Relaxed structures from a DFT study of these cases:
- a 2-atom Ta cluster on bare β-Mo2N(001)
- a single Ta adatom on bare β-Mo2N(001)
- a 3-atom Ta cluster on bare β-Mo2N(001)
- a 4-atom Ta cluster on bare β-Mo2N(001)
- a 5-atom Ta cluster on bare β-Mo2N(001)
- a 6-atom Ta cluster on bare β-Mo2N(001)

They can include metastable forms and reference structures, such as a clean host or a free molecule. Learned potentials proposed many of the starting structures, and made any amorphous part.

A slab (Mo64N32Ta3), relaxed in PBEsol with the first 48 atoms held:
99
Lattice="12.0144 0 0 0 12.0144 0 0 0 24.9" pbc="T T F"
Mo 3.004 0 2
Mo 9.011 0 2
Mo 0 3.004 2
Mo 6.007 3.004 2
Mo 3.004 6.007 2
Mo 9.011 6.007 2
Mo 0 9.011 2
Mo 6.007 9.011 2
N 4.505 1.502 2.11
N 10.513 1.502 2.11
N 1.502 4.505 2.11
N 7.509 4.505 2.11
N 4.505 7.509 2.11
N 10.513 7.509 2.11
N 1.502 10.513 2.11
N 7.509 10.513 2.11
Mo 0 0 2.221
Mo 6.007 0 2.221
Mo 3.004 3.004 2.221
Mo 9.011 3.004 2.221
Mo 0 6.007 2.221
Mo 6.007 6.007 2.221
Mo 3.004 9.011 2.221
Mo 9.011 9.011 2.221
Mo 1.502 1.502 3.975
Mo 7.509 1.502 3.975
Mo 4.505 4.505 3.975
Mo 10.513 4.505 3.975
Mo 1.502 7.509 3.975
Mo 7.509 7.509 3.975
Mo 4.505 10.513 3.975
Mo 10.513 10.513 3.975
N 3.004 0 4.085
N 9.011 0 4.085
N 0 3.004 4.085
N 6.007 3.004 4.085
N 3.004 6.007 4.085
N 9.011 6.007 4.085
N 0 9.011 4.085
N 6.007 9.011 4.085
Mo 4.505 1.502 4.196
Mo 10.513 1.502 4.196
Mo 1.502 4.505 4.196
Mo 7.509 4.505 4.196
Mo 4.505 7.509 4.196
Mo 10.513 7.509 4.196
Mo 1.502 10.513 4.196
Mo 7.509 10.513 4.196
Mo 8.976 3.041 6.024
Mo 0.036 11.983 6.045
N 1.504 1.504 6.054
N 7.506 1.5 6.06
N 4.503 4.503 6.06
N 10.516 4.509 6.053
N 1.501 7.505 6.06
N 7.503 7.515 6.057
N 4.512 10.506 6.057
N 10.512 10.51 6.06
Mo 3 2.986 6.162
Mo 0.087 3.09 6.238
Mo 5.994 6.017 6.155
Mo 11.999 6.005 6.162
Mo 3.017 8.995 6.154
Mo 9.008 9.017 6.167
Mo 8.912 11.916 6.235
Mo 6.012 12.011 6.168
Mo 6.002 2.983 6.263
Mo 3.014 6.015 6.273
Mo 9.009 6.021 6.255
Mo 5.998 9 6.277
Mo 11.998 9.007 6.263
Mo 3.015 12.01 6.257
Mo 10.496 1.494 7.858
Mo 4.516 1.498 7.963
Mo 1.512 4.511 8.045
Mo 4.552 4.504 8.032
Mo 7.48 4.537 7.955
Mo 4.499 7.5 7.955
Mo 7.525 7.471 8.027
Mo 10.511 7.523 7.963
Mo 1.502 7.552 8.032
Mo 1.538 10.474 7.953
Mo 4.471 10.526 8.028
Mo 7.515 10.518 7.969
Mo 7.458 1.42 8.078
Mo 1.502 1.583 8.095
N 8.922 3.064 8.089
Mo 10.594 4.517 8.092
Mo 10.435 10.469 8.077
N 0.074 11.915 8.122
N 3.086 3.013 8.3
N 5.985 6.04 8.33
N 0.012 6.091 8.302
N 3.04 8.983 8.33
N 8.973 8.983 8.346
N 5.978 11.974 8.35
Ta 0.059 3.082 9.85
Ta 11.429 0.503 9.98
Ta 9.472 2.476 9.978

A slab (Mo64N32Ta3), relaxed in PBEsol with the first 48 atoms held:
99
Lattice="12.0144 0 0 0 12.0144 0 0 0 24.9" pbc="T T F"
Mo 3.004 0 2
Mo 9.011 0 2
Mo 0 3.004 2
Mo 6.007 3.004 2
Mo 3.004 6.007 2
Mo 9.011 6.007 2
Mo 0 9.011 2
Mo 6.007 9.011 2
N 4.505 1.502 2.11
N 10.513 1.502 2.11
N 1.502 4.505 2.11
N 7.509 4.505 2.11
N 4.505 7.509 2.11
N 10.513 7.509 2.11
N 1.502 10.513 2.11
N 7.509 10.513 2.11
Mo 0 0 2.221
Mo 6.007 0 2.221
Mo 3.004 3.004 2.221
Mo 9.011 3.004 2.221
Mo 0 6.007 2.221
Mo 6.007 6.007 2.221
Mo 3.004 9.011 2.221
Mo 9.011 9.011 2.221
Mo 1.502 1.502 3.975
Mo 7.509 1.502 3.975
Mo 4.505 4.505 3.975
Mo 10.513 4.505 3.975
Mo 1.502 7.509 3.975
Mo 7.509 7.509 3.975
Mo 4.505 10.513 3.975
Mo 10.513 10.513 3.975
N 3.004 0 4.085
N 9.011 0 4.085
N 0 3.004 4.085
N 6.007 3.004 4.085
N 3.004 6.007 4.085
N 9.011 6.007 4.085
N 0 9.011 4.085
N 6.007 9.011 4.085
Mo 4.505 1.502 4.196
Mo 10.513 1.502 4.196
Mo 1.502 4.505 4.196
Mo 7.509 4.505 4.196
Mo 4.505 7.509 4.196
Mo 10.513 7.509 4.196
Mo 1.502 10.513 4.196
Mo 7.509 10.513 4.196
Mo 2.926 3.081 6.004
N 10.508 4.51 6.049
N 1.498 7.513 6.049
Mo 6.03 11.991 6.003
N 1.494 1.5 6.051
N 7.52 1.501 6.07
N 4.507 4.513 6.051
Mo 12.003 6.019 6.142
N 7.514 7.495 6.054
Mo 9.049 8.973 6.142
N 4.506 10.502 6.07
N 10.526 10.508 6.054
Mo 0.011 0.013 6.183
Mo 9.003 3.002 6.156
Mo 6.092 3.087 6.228
Mo 5.994 5.996 6.184
Mo 3.005 9.019 6.156
Mo 2.92 11.93 6.228
Mo 9.04 0.015 6.26
Mo 11.986 2.994 6.264
Mo 3.014 6.035 6.264
Mo 9.018 6.006 6.267
Mo 0.001 9.005 6.268
Mo 5.992 8.982 6.26
Mo 4.396 1.611 7.904
Mo 1.473 4.535 7.924
Mo 10.533 7.489 7.944
Mo 10.5 1.498 7.972
Mo 7.456 4.449 8.036
Mo 10.535 4.501 8.022
Mo 1.506 7.487 8.022
Mo 4.509 7.522 7.971
Mo 7.521 7.526 8.019
Mo 7.609 10.412 7.954
Mo 10.495 10.501 8.019
Mo 1.559 10.565 8.036
N 6.177 11.845 8.001
Mo 1.472 1.422 8.073
Mo 7.488 1.62 8.13
N 2.904 3.103 8.071
Mo 4.585 4.535 8.073
Mo 4.388 10.534 8.13
N 9.06 3.035 8.305
N 12.001 6.021 8.324
N 6.027 6.073 8.328
N 9.094 8.928 8.343
N 2.973 8.962 8.305
N 11.949 11.995 8.328
Ta 3.425 0.419 9.841
Ta 5.589 2.582 9.841
Ta 6.016 12.006 9.947

A slab (Mo64N32Ta3), relaxed in PBEsol with the first 48 atoms held:
99
Lattice="12.0144 0 0 0 12.0144 0 0 0 24.9" pbc="T T F"
Mo 3.004 0 2
Mo 9.011 0 2
Mo 0 3.004 2
Mo 6.007 3.004 2
Mo 3.004 6.007 2
Mo 9.011 6.007 2
Mo 0 9.011 2
Mo 6.007 9.011 2
N 4.505 1.502 2.11
N 10.513 1.502 2.11
N 1.502 4.505 2.11
N 7.509 4.505 2.11
N 4.505 7.509 2.11
N 10.513 7.509 2.11
N 1.502 10.513 2.11
N 7.509 10.513 2.11
Mo 0 0 2.221
Mo 6.007 0 2.221
Mo 3.004 3.004 2.221
Mo 9.011 3.004 2.221
Mo 0 6.007 2.221
Mo 6.007 6.007 2.221
Mo 3.004 9.011 2.221
Mo 9.011 9.011 2.221
Mo 1.502 1.502 3.975
Mo 7.509 1.502 3.975
Mo 4.505 4.505 3.975
Mo 10.513 4.505 3.975
Mo 1.502 7.509 3.975
Mo 7.509 7.509 3.975
Mo 4.505 10.513 3.975
Mo 10.513 10.513 3.975
N 3.004 0 4.085
N 9.011 0 4.085
N 0 3.004 4.085
N 6.007 3.004 4.085
N 3.004 6.007 4.085
N 9.011 6.007 4.085
N 0 9.011 4.085
N 6.007 9.011 4.085
Mo 4.505 1.502 4.196
Mo 10.513 1.502 4.196
Mo 1.502 4.505 4.196
Mo 7.509 4.505 4.196
Mo 4.505 7.509 4.196
Mo 10.513 7.509 4.196
Mo 1.502 10.513 4.196
Mo 7.509 10.513 4.196
N 1.506 1.497 6.049
N 4.51 4.501 6.049
Mo 0.077 5.931 6.001
Mo 8.984 9.037 5.995
Mo 5.969 0.038 6.143
N 7.505 1.515 6.054
Mo 3.016 2.992 6.144
N 10.511 4.498 6.051
N 1.509 7.51 6.051
N 7.498 7.509 6.068
N 4.492 10.517 6.054
N 10.513 10.523 6.069
Mo 9.025 3.015 6.185
Mo 8.925 5.922 6.228
Mo 6.014 6.009 6.157
Mo 2.993 8.996 6.185
Mo 0.085 9.097 6.228
Mo 12.013 12.008 6.156
Mo 3.004 0.008 6.268
Mo 9.027 0.029 6.258
Mo 6 3.003 6.268
Mo 12.007 2.978 6.263
Mo 3.029 6.015 6.263
Mo 5.979 8.995 6.258
Mo 4.486 1.521 7.946
Mo 1.528 4.479 7.925
Mo 10.618 7.404 7.907
Mo 1.496 1.526 8.022
Mo 7.497 1.486 8.019
Mo 10.509 1.488 7.971
Mo 4.481 4.511 8.022
Mo 7.559 4.561 8.035
Mo 4.519 7.513 7.971
N 8.849 9.173 7.995
Mo 1.446 10.463 8.035
Mo 4.522 10.524 8.019
Mo 7.412 10.61 7.955
Mo 10.429 4.473 8.075
N 0.097 5.911 8.065
Mo 7.531 7.393 8.128
Mo 1.535 7.593 8.075
Mo 10.63 10.491 8.128
N 0.032 0.05 8.305
N 5.927 0.08 8.341
N 8.991 2.937 8.33
N 3.017 2.991 8.323
N 5.958 5.976 8.305
N 3.071 9.031 8.33
Ta 9.43 6.426 9.84
Ta 11.596 8.591 9.841
Ta 9.001 9.022 9.943

A slab (Mo64N32Ta3), relaxed in PBEsol with the first 48 atoms held:
99
Lattice="12.0144 0 0 0 12.0144 0 0 0 24.9" pbc="T T F"
Mo 3.004 0 2
Mo 9.011 0 2
Mo 0 3.004 2
Mo 6.007 3.004 2
Mo 3.004 6.007 2
Mo 9.011 6.007 2
Mo 0 9.011 2
Mo 6.007 9.011 2
N 4.505 1.502 2.11
N 10.513 1.502 2.11
N 1.502 4.505 2.11
N 7.509 4.505 2.11
N 4.505 7.509 2.11
N 10.513 7.509 2.11
N 1.502 10.513 2.11
N 7.509 10.513 2.11
Mo 0 0 2.221
Mo 6.007 0 2.221
Mo 3.004 3.004 2.221
Mo 9.011 3.004 2.221
Mo 0 6.007 2.221
Mo 6.007 6.007 2.221
Mo 3.004 9.011 2.221
Mo 9.011 9.011 2.221
Mo 1.502 1.502 3.975
Mo 7.509 1.502 3.975
Mo 4.505 4.505 3.975
Mo 10.513 4.505 3.975
Mo 1.502 7.509 3.975
Mo 7.509 7.509 3.975
Mo 4.505 10.513 3.975
Mo 10.513 10.513 3.975
N 3.004 0 4.085
N 9.011 0 4.085
N 0 3.004 4.085
N 6.007 3.004 4.085
N 3.004 6.007 4.085
N 9.011 6.007 4.085
N 0 9.011 4.085
N 6.007 9.011 4.085
Mo 4.505 1.502 4.196
Mo 10.513 1.502 4.196
Mo 1.502 4.505 4.196
Mo 7.509 4.505 4.196
Mo 4.505 7.509 4.196
Mo 10.513 7.509 4.196
Mo 1.502 10.513 4.196
Mo 7.509 10.513 4.196
N 1.514 1.486 6.048
N 7.504 1.498 6.039
N 4.494 10.509 6.045
Mo 5.983 0.011 6.102
Mo 3.033 2.966 6.141
Mo 9.042 3.014 6.145
N 4.507 4.502 6.052
N 10.514 4.514 6.052
Mo 0.021 5.974 6.126
Mo 5.996 6.019 6.128
N 1.496 7.496 6.066
N 7.516 7.541 6.058
N 10.5 10.516 6.076
Mo 0.003 12.011 6.141
Mo 9.023 0.037 6.246
Mo 2.994 9.001 6.161
Mo 0.068 9.091 6.244
Mo 8.924 9.1 6.195
Mo 0.015 2.976 6.251
Mo 5.996 2.984 6.253
Mo 3.011 6.013 6.257
Mo 8.951 5.962 6.252
Mo 5.982 8.996 6.256
Mo 3.008 12.003 6.27
Mo 10.471 7.566 7.841
Mo 4.532 1.482 7.937
Mo 10.55 1.539 7.934
Mo 1.594 4.42 7.939
Mo 1.505 1.522 8.017
Mo 7.487 1.521 8.006
Mo 4.466 4.471 8.02
Mo 7.487 4.47 8.01
Mo 4.463 7.493 7.955
Mo 1.498 10.494 7.953
Mo 4.543 10.488 8.013
Mo 7.573 10.581 8.021
Mo 10.492 4.501 8.105
Mo 7.41 7.413 8.089
Mo 1.514 7.558 8.076
Mo 10.529 10.62 8.097
N 0.052 0.023 8.303
N 6.003 0.003 8.281
N 3.056 2.926 8.337
N 9.019 2.924 8.283
N 0.203 5.831 8.259
N 5.882 5.959 8.271
N 3.024 9.039 8.334
N 8.982 10.506 9.386
Ta 8.912 5.817 9.733
Ta 9.129 8.606 9.749
Ta 11.401 6.679 9.929

A slab (Mo64N32Ta3, net moment 0.9 μB), relaxed in r2SCAN+rVV10 with the first 48 atoms held:
99
Lattice="12.0144 0 0 0 12.0144 0 0 0 24.9" pbc="T T F"
Mo 3.004 0 2
Mo 9.011 0 2
Mo 0 3.004 2
Mo 6.007 3.004 2
Mo 3.004 6.007 2
Mo 9.011 6.007 2
Mo 0 9.011 2
Mo 6.007 9.011 2
N 4.505 1.502 2.11
N 10.513 1.502 2.11
N 1.502 4.505 2.11
N 7.509 4.505 2.11
N 4.505 7.509 2.11
N 10.513 7.509 2.11
N 1.502 10.513 2.11
N 7.509 10.513 2.11
Mo 0 0 2.221
Mo 6.007 0 2.221
Mo 3.004 3.004 2.221
Mo 9.011 3.004 2.221
Mo 0 6.007 2.221
Mo 6.007 6.007 2.221
Mo 3.004 9.011 2.221
Mo 9.011 9.011 2.221
Mo 1.502 1.502 3.975
Mo 7.509 1.502 3.975
Mo 4.505 4.505 3.975
Mo 10.513 4.505 3.975
Mo 1.502 7.509 3.975
Mo 7.509 7.509 3.975
Mo 4.505 10.513 3.975
Mo 10.513 10.513 3.975
N 3.004 0 4.085
N 9.011 0 4.085
N 0 3.004 4.085
N 6.007 3.004 4.085
N 3.004 6.007 4.085
N 9.011 6.007 4.085
N 0 9.011 4.085
N 6.007 9.011 4.085
Mo 4.505 1.502 4.196
Mo 10.513 1.502 4.196
Mo 1.502 4.505 4.196
Mo 7.509 4.505 4.196
Mo 4.505 7.509 4.196
Mo 10.513 7.509 4.196
Mo 1.502 10.513 4.196
Mo 7.509 10.513 4.196
Mo 2.934 3.073 5.975
Mo 6.04 11.981 5.954
N 1.497 1.503 6.067
N 7.515 1.499 6.089
N 4.501 4.508 6.068
N 10.505 4.51 6.063
N 1.494 7.513 6.062
N 7.509 7.493 6.068
Mo 9.048 8.973 6.149
N 4.505 10.503 6.086
N 10.527 10.51 6.068
Mo 0.014 0.018 6.204
Mo 9.004 3.002 6.17
Mo 5.991 5.991 6.205
Mo 12 6.022 6.163
Mo 3.006 9.016 6.169
Mo 9.041 0.022 6.292
Mo 11.984 2.992 6.293
Mo 6.105 3.105 6.26
Mo 3.013 6.035 6.294
Mo 9.025 6.02 6.301
Mo 5.986 8.98 6.291
Mo 12 8.995 6.301
Mo 2.903 11.915 6.257
Mo 4.42 1.583 7.949
Mo 1.482 4.523 7.935
Mo 10.499 1.501 7.997
N 2.917 3.089 8.036
Mo 10.543 4.499 8.05
Mo 1.506 7.478 8.05
Mo 4.506 7.523 7.996
Mo 7.506 7.545 8.046
Mo 10.528 7.495 7.971
Mo 7.584 10.442 7.982
Mo 10.479 10.514 8.046
N 6.12 11.9 7.979
Mo 1.461 1.403 8.111
Mo 4.604 4.545 8.111
Mo 7.46 4.452 8.065
Mo 1.56 10.565 8.072
Mo 7.481 1.635 8.17
Mo 4.377 10.535 8.165
N 9.066 3.041 8.347
N 2.967 8.951 8.346
N 12 6.02 8.368
N 6.036 6.085 8.38
N 9.078 8.943 8.372
N 11.934 11.987 8.379
Ta 3.416 0.43 9.905
Ta 5.56 2.571 9.913
Ta 6.024 11.986 9.954

A slab (Mo64N32Ta3), relaxed in RPBE with the first 48 atoms held:
99
Lattice="12.0144 0 0 0 12.0144 0 0 0 24.9" pbc="T T F"
Mo 3.004 0 2
Mo 9.011 0 2
Mo 0 3.004 2
Mo 6.007 3.004 2
Mo 3.004 6.007 2
Mo 9.011 6.007 2
Mo 0 9.011 2
Mo 6.007 9.011 2
N 4.505 1.502 2.11
N 10.513 1.502 2.11
N 1.502 4.505 2.11
N 7.509 4.505 2.11
N 4.505 7.509 2.11
N 10.513 7.509 2.11
N 1.502 10.513 2.11
N 7.509 10.513 2.11
Mo 0 0 2.221
Mo 6.007 0 2.221
Mo 3.004 3.004 2.221
Mo 9.011 3.004 2.221
Mo 0 6.007 2.221
Mo 6.007 6.007 2.221
Mo 3.004 9.011 2.221
Mo 9.011 9.011 2.221
Mo 1.502 1.502 3.975
Mo 7.509 1.502 3.975
Mo 4.505 4.505 3.975
Mo 10.513 4.505 3.975
Mo 1.502 7.509 3.975
Mo 7.509 7.509 3.975
Mo 4.505 10.513 3.975
Mo 10.513 10.513 3.975
N 3.004 0 4.085
N 9.011 0 4.085
N 0 3.004 4.085
N 6.007 3.004 4.085
N 3.004 6.007 4.085
N 9.011 6.007 4.085
N 0 9.011 4.085
N 6.007 9.011 4.085
Mo 4.505 1.502 4.196
Mo 10.513 1.502 4.196
Mo 1.502 4.505 4.196
Mo 7.509 4.505 4.196
Mo 4.505 7.509 4.196
Mo 10.513 7.509 4.196
Mo 1.502 10.513 4.196
Mo 7.509 10.513 4.196
Mo 6.036 11.985 6.036
N 1.493 1.503 6.11
N 7.515 1.503 6.136
Mo 2.941 3.066 6.115
N 4.505 4.514 6.11
N 10.505 4.51 6.116
N 1.497 7.517 6.116
N 7.507 7.5 6.119
N 4.505 10.507 6.136
N 10.522 10.514 6.118
Mo 12.001 6.021 6.23
Mo 9.035 8.987 6.224
Mo 0.013 0.019 6.274
Mo 9.037 0.022 6.346
Mo 8.999 3.002 6.256
Mo 11.99 3.002 6.349
Mo 6.086 3.087 6.302
Mo 3.006 6.032 6.349
Mo 5.988 5.995 6.275
Mo 9.016 6.015 6.348
Mo 3.005 9.023 6.255
Mo 5.986 8.985 6.345
Mo 12.006 9.006 6.348
Mo 2.921 11.936 6.302
Mo 1.465 4.542 8.045
Mo 10.504 1.502 8.091
Mo 4.446 1.562 8.084
Mo 7.449 4.455 8.146
Mo 10.53 4.508 8.126
Mo 1.499 7.491 8.126
Mo 4.506 7.518 8.091
Mo 7.519 7.532 8.121
Mo 10.521 7.501 8.063
Mo 7.58 10.443 8.075
Mo 10.491 10.502 8.121
Mo 1.553 10.573 8.146
N 6.107 11.915 8.088
Mo 1.498 1.434 8.18
Mo 7.49 1.633 8.242
N 2.904 3.103 8.222
Mo 4.573 4.509 8.181
Mo 4.375 10.531 8.242
N 9.065 3.049 8.466
N 11.987 6.034 8.486
N 6.022 6.07 8.474
N 2.958 8.957 8.465
N 9.07 8.952 8.496
N 11.951 11.999 8.474
Ta 3.443 0.443 10.087
Ta 5.565 2.562 10.088
Ta 6.057 11.96 10.097

A slab (Mo64N32Ta4), relaxed in PBEsol with the first 48 atoms held:
100
Lattice="12.0144 0 0 0 12.0144 0 0 0 24.9" pbc="T T F"
Mo 3.004 0 2
Mo 9.011 0 2
Mo 0 3.004 2
Mo 6.007 3.004 2
Mo 3.004 6.007 2
Mo 9.011 6.007 2
Mo 0 9.011 2
Mo 6.007 9.011 2
N 4.505 1.502 2.11
N 10.513 1.502 2.11
N 1.502 4.505 2.11
N 7.509 4.505 2.11
N 4.505 7.509 2.11
N 10.513 7.509 2.11
N 1.502 10.513 2.11
N 7.509 10.513 2.11
Mo 0 0 2.221
Mo 6.007 0 2.221
Mo 3.004 3.004 2.221
Mo 9.011 3.004 2.221
Mo 0 6.007 2.221
Mo 6.007 6.007 2.221
Mo 3.004 9.011 2.221
Mo 9.011 9.011 2.221
Mo 1.502 1.502 3.975
Mo 7.509 1.502 3.975
Mo 4.505 4.505 3.975
Mo 10.513 4.505 3.975
Mo 1.502 7.509 3.975
Mo 7.509 7.509 3.975
Mo 4.505 10.513 3.975
Mo 10.513 10.513 3.975
N 3.004 0 4.085
N 9.011 0 4.085
N 0 3.004 4.085
N 6.007 3.004 4.085
N 3.004 6.007 4.085
N 9.011 6.007 4.085
N 0 9.011 4.085
N 6.007 9.011 4.085
Mo 4.505 1.502 4.196
Mo 10.513 1.502 4.196
Mo 1.502 4.505 4.196
Mo 7.509 4.505 4.196
Mo 4.505 7.509 4.196
Mo 10.513 7.509 4.196
Mo 1.502 10.513 4.196
Mo 7.509 10.513 4.196
Mo 9.046 2.969 6.028
Mo 5.972 6.042 6.028
N 1.509 1.5 6.053
N 7.504 1.504 6.054
N 4.508 4.5 6.053
N 10.51 4.511 6.053
N 1.495 7.511 6.053
N 7.514 7.507 6.054
Mo 2.986 9.028 6.148
N 4.503 10.52 6.053
N 10.515 10.506 6.053
Mo 0.018 11.997 6.148
Mo 6.018 0.007 6.162
Mo 5.912 2.909 6.244
Mo 0.013 3.007 6.249
Mo 3.011 3.014 6.162
Mo 2.991 6.004 6.249
Mo 12.008 5.997 6.162
Mo 9.106 6.102 6.244
Mo 6.011 9.024 6.249
Mo 9.001 9.004 6.162
Mo 9.007 12.002 6.249
Mo 0.018 9.029 6.27
Mo 2.986 11.996 6.27
Mo 7.509 4.505 7.896
Mo 1.449 1.509 8.023
Mo 4.493 1.489 8.029
Mo 10.549 1.465 7.958
Mo 1.502 4.506 7.96
Mo 1.555 7.502 8.023
Mo 4.469 7.545 7.957
Mo 10.525 7.522 8.029
Mo 1.502 10.513 7.958
Mo 4.512 10.46 8.023
Mo 7.509 10.513 7.96
Mo 10.506 10.565 8.023
Mo 7.425 1.452 8.088
N 9.088 2.925 8.096
Mo 4.455 4.423 8.089
Mo 10.563 4.587 8.089
N 5.93 6.085 8.096
Mo 7.593 7.559 8.088
N 2.917 2.968 8.313
N 0.087 6.043 8.313
N 2.975 9.04 8.328
N 9.047 9.098 8.313
N 5.972 11.928 8.314
N 0.029 11.986 8.328
Ta 5.962 2.965 9.805
Ta 9.057 6.046 9.804
Ta 8.573 3.44 10.017
Ta 6.444 5.571 10.016

A slab (Mo64N32Ta4), relaxed in PBEsol with the first 48 atoms held:
100
Lattice="12.0144 0 0 0 12.0144 0 0 0 24.9" pbc="T T F"
Mo 3.004 0 2
Mo 9.011 0 2
Mo 0 3.004 2
Mo 6.007 3.004 2
Mo 3.004 6.007 2
Mo 9.011 6.007 2
Mo 0 9.011 2
Mo 6.007 9.011 2
N 4.505 1.502 2.11
N 10.513 1.502 2.11
N 1.502 4.505 2.11
N 7.509 4.505 2.11
N 4.505 7.509 2.11
N 10.513 7.509 2.11
N 1.502 10.513 2.11
N 7.509 10.513 2.11
Mo 0 0 2.221
Mo 6.007 0 2.221
Mo 3.004 3.004 2.221
Mo 9.011 3.004 2.221
Mo 0 6.007 2.221
Mo 6.007 6.007 2.221
Mo 3.004 9.011 2.221
Mo 9.011 9.011 2.221
Mo 1.502 1.502 3.975
Mo 7.509 1.502 3.975
Mo 4.505 4.505 3.975
Mo 10.513 4.505 3.975
Mo 1.502 7.509 3.975
Mo 7.509 7.509 3.975
Mo 4.505 10.513 3.975
Mo 10.513 10.513 3.975
N 3.004 0 4.085
N 9.011 0 4.085
N 0 3.004 4.085
N 6.007 3.004 4.085
N 3.004 6.007 4.085
N 9.011 6.007 4.085
N 0 9.011 4.085
N 6.007 9.011 4.085
Mo 4.505 1.502 4.196
Mo 10.513 1.502 4.196
Mo 1.502 4.505 4.196
Mo 7.509 4.505 4.196
Mo 4.505 7.509 4.196
Mo 10.513 7.509 4.196
Mo 1.502 10.513 4.196
Mo 7.509 10.513 4.196
Mo 8.976 3.029 6.029
Mo 0.026 11.979 6.03
N 1.499 1.501 6.06
N 7.509 1.504 6.053
N 4.497 4.506 6.06
N 10.512 4.503 6.06
N 1.502 7.5 6.06
N 7.51 7.512 6.062
N 4.508 10.514 6.062
N 10.515 10.513 6.053
Mo 6.012 0.022 6.168
Mo 2.993 3.001 6.171
Mo 0.078 3.081 6.238
Mo 5.993 6.02 6.155
Mo 12.012 5.996 6.171
Mo 3.016 8.996 6.155
Mo 9.033 9.015 6.168
Mo 3.005 0.012 6.264
Mo 5.996 3.002 6.263
Mo 3.013 6.017 6.278
Mo 9.023 6.009 6.264
Mo 5.979 8.983 6.261
Mo 12.013 9 6.263
Mo 8.941 11.944 6.253
Mo 10.514 1.504 7.947
Mo 4.491 1.502 7.964
Mo 1.501 4.505 7.962
Mo 4.547 4.491 8.031
Mo 7.489 4.538 7.963
Mo 4.513 7.516 7.959
Mo 7.513 7.468 8.034
Mo 10.513 7.495 7.964
Mo 1.488 7.551 8.031
Mo 1.535 10.492 7.963
Mo 4.465 10.516 8.035
Mo 7.495 10.498 8.011
Mo 7.486 1.427 8.098
Mo 1.563 1.585 8.068
N 8.952 3.081 8.092
Mo 10.596 4.567 8.068
Mo 10.438 10.49 8.098
N 0.078 11.955 8.094
N 5.981 6.03 8.326
N 8.995 8.929 8.314
N 3.027 8.984 8.327
N 5.926 11.998 8.314
N 3.035 3.047 8.353
N 0.044 6.039 8.353
Ta 11.523 0.415 10.04
Ta 9.422 2.514 10.04
Ta 8.818 11.822 9.968
Ta 9.892 0.885 12.028

A slab (Mo64N32Ta4), relaxed in PBEsol with the first 48 atoms held:
100
Lattice="12.0144 0 0 0 12.0144 0 0 0 24.9" pbc="T T F"
Mo 3.004 0 2
Mo 9.011 0 2
Mo 0 3.004 2
Mo 6.007 3.004 2
Mo 3.004 6.007 2
Mo 9.011 6.007 2
Mo 0 9.011 2
Mo 6.007 9.011 2
N 4.505 1.502 2.11
N 10.513 1.502 2.11
N 1.502 4.505 2.11
N 7.509 4.505 2.11
N 4.505 7.509 2.11
N 10.513 7.509 2.11
N 1.502 10.513 2.11
N 7.509 10.513 2.11
Mo 0 0 2.221
Mo 6.007 0 2.221
Mo 3.004 3.004 2.221
Mo 9.011 3.004 2.221
Mo 0 6.007 2.221
Mo 6.007 6.007 2.221
Mo 3.004 9.011 2.221
Mo 9.011 9.011 2.221
Mo 1.502 1.502 3.975
Mo 7.509 1.502 3.975
Mo 4.505 4.505 3.975
Mo 10.513 4.505 3.975
Mo 1.502 7.509 3.975
Mo 7.509 7.509 3.975
Mo 4.505 10.513 3.975
Mo 10.513 10.513 3.975
N 3.004 0 4.085
N 9.011 0 4.085
N 0 3.004 4.085
N 6.007 3.004 4.085
N 3.004 6.007 4.085
N 9.011 6.007 4.085
N 0 9.011 4.085
N 6.007 9.011 4.085
Mo 4.505 1.502 4.196
Mo 10.513 1.502 4.196
Mo 1.502 4.505 4.196
Mo 7.509 4.505 4.196
Mo 4.505 7.509 4.196
Mo 10.513 7.509 4.196
Mo 1.502 10.513 4.196
Mo 7.509 10.513 4.196
Mo 8.964 3.05 5.936
Mo 0.047 11.968 5.936
N 4.505 4.509 6.045
N 1.505 7.508 6.045
N 7.505 7.51 6.045
N 4.506 10.509 6.045
N 1.507 1.507 6.072
N 7.504 1.496 6.072
N 10.518 4.51 6.072
Mo 5.982 6.032 6.131
Mo 3.029 8.986 6.131
N 10.507 10.508 6.072
Mo 6.005 -0.001 6.157
Mo 3.006 3.005 6.157
Mo 0.101 3.104 6.233
Mo 0.001 6.01 6.157
Mo 9.01 9.008 6.157
Mo 8.91 11.914 6.233
Mo 3.031 0.037 6.264
Mo 5.98 2.966 6.264
Mo 3.026 6.03 6.265
Mo 9.048 6.035 6.264
Mo 5.985 8.989 6.265
Mo 11.977 8.983 6.264
Mo 10.513 1.502 7.903
N 8.954 3.06 7.949
N 0.057 11.958 7.949
Mo 4.505 1.502 7.971
Mo 1.461 4.464 8.04
Mo 4.539 4.504 8.014
Mo 7.458 4.556 7.969
Mo 1.5 7.543 8.014
Mo 4.505 7.509 7.953
Mo 7.51 7.475 8.014
Mo 10.512 7.509 7.971
Mo 1.553 10.461 7.969
Mo 4.471 10.514 8.014
Mo 7.55 10.554 8.04
Mo 7.497 1.393 8.119
Mo 1.514 1.611 8.119
Mo 10.622 4.518 8.119
Mo 10.404 10.501 8.119
N 3.076 3.042 8.312
N 5.971 6.044 8.323
N 0.039 6.08 8.312
N 8.972 8.939 8.312
N 3.04 8.975 8.323
N 5.935 11.976 8.312
Ta 9.35 0.339 9.862
Ta 11.676 2.665 9.861
Ta 9.005 3.011 9.932
Ta 0.007 12.008 9.931
